Relaxed crystal structures

PrPt (Cmcm), relaxed in r2SCAN:
{"group": "Cmcm", "cell": {"a": 3.956, "b": 10.938, "c": 4.563}, "sites": [["Pr", "4c", 0, 0.137, 0.25], ["Pt", "4c", 0, 0.4126, 0.25]]}

YPt (Cmcm), relaxed in r2SCAN:
{"group": "Cmcm", "cell": {"a": 3.781, "b": 10.534, "c": 4.444}, "sites": [["Y", "4c", 0, 0.1384, 0.25], ["Pt", "4c", 0, 0.4131, 0.25]]}

LuPt (Cmcm), relaxed in r2SCAN:
{"group": "Cmcm", "cell": {"a": 3.671, "b": 10.355, "c": 4.37}, "sites": [["Lu", "4c", 0, 0.1393, 0.25], ["Pt", "4c", 0, 0.4119, 0.25]]}

LaPt (Cmcm), relaxed in r2SCAN:
{"group": "Cmcm", "cell": {"a": 3.988, "b": 11.176, "c": 4.541}, "sites": [["La", "4c", 0, 0.1352, 0.25], ["Pt", "4c", 0, 0.4081, 0.25]]}

ThIr (Cmcm), relaxed in PBEsol:
{"group": "Cmcm", "cell": {"a": 3.889, "b": 11.229, "c": 4.162}, "sites": [["Th", "4c", 0, 0.1367, 0.25], ["Ir", "4c", 0, 0.4026, 0.25]]}

YSi (Cmcm), relaxed in PBEsol:
{"group": "Cmcm", "cell": {"a": 4.234, "b": 10.457, "c": 3.806}, "sites": [["Y", "4c", 0, 0.1404, 0.25], ["Si", "4c", 0, 0.4238, 0.25]]}
